Relaxed crystal structures

Li2TiN2 (P42/nmc), relaxed in r2SCAN:
{"group": "P4_2/nmc", "origin": 1, "cell": {"a": 3.234, "c": 9.638}, "sites": [["Ti", "2a", 0, 0, 0], ["Li", "4c", 0, 0, 0.2822], ["N", "4d", 0, 0.5, 0.1132]]}

Li2HfN2 (Pmma), relaxed in r2SCAN:
{"group": "Pmma", "cell": {"a": 7.032, "b": 3.53, "c": 4.867}, "sites": [["Hf", "2e", 0.25, 0, 0.2197], ["N", "2a", 0, 0, 0], ["N", "2f", 0.25, 0.5, 0.4316], ["Li", "4j", 0.9372, 0.5, 0.2544]]}

Li2HfN2 (P42/nnm), relaxed in r2SCAN:
{"group": "P4_2/nnm", "origin": 1, "cell": {"a": 5.157, "c": 4.135}, "sites": [["Hf", "2a", 0, 0, 0], ["N", "4e", 0.25, 0.25, 0.25], ["Li", "4c", 0, 0.5, 0]]}
